Relaxed crystal structures

Hf2SnC (P63/mmc), relaxed in r2SCAN:
{"group": "P6_3/mmc", "cell": {"a": 3.329, "c": 14.432}, "sites": [["Hf", "4f", "1/3", "2/3", 0.585], ["Sn", "2c", "1/3", "2/3", 0.25], ["C", "2a", 0, 0, 0]]}
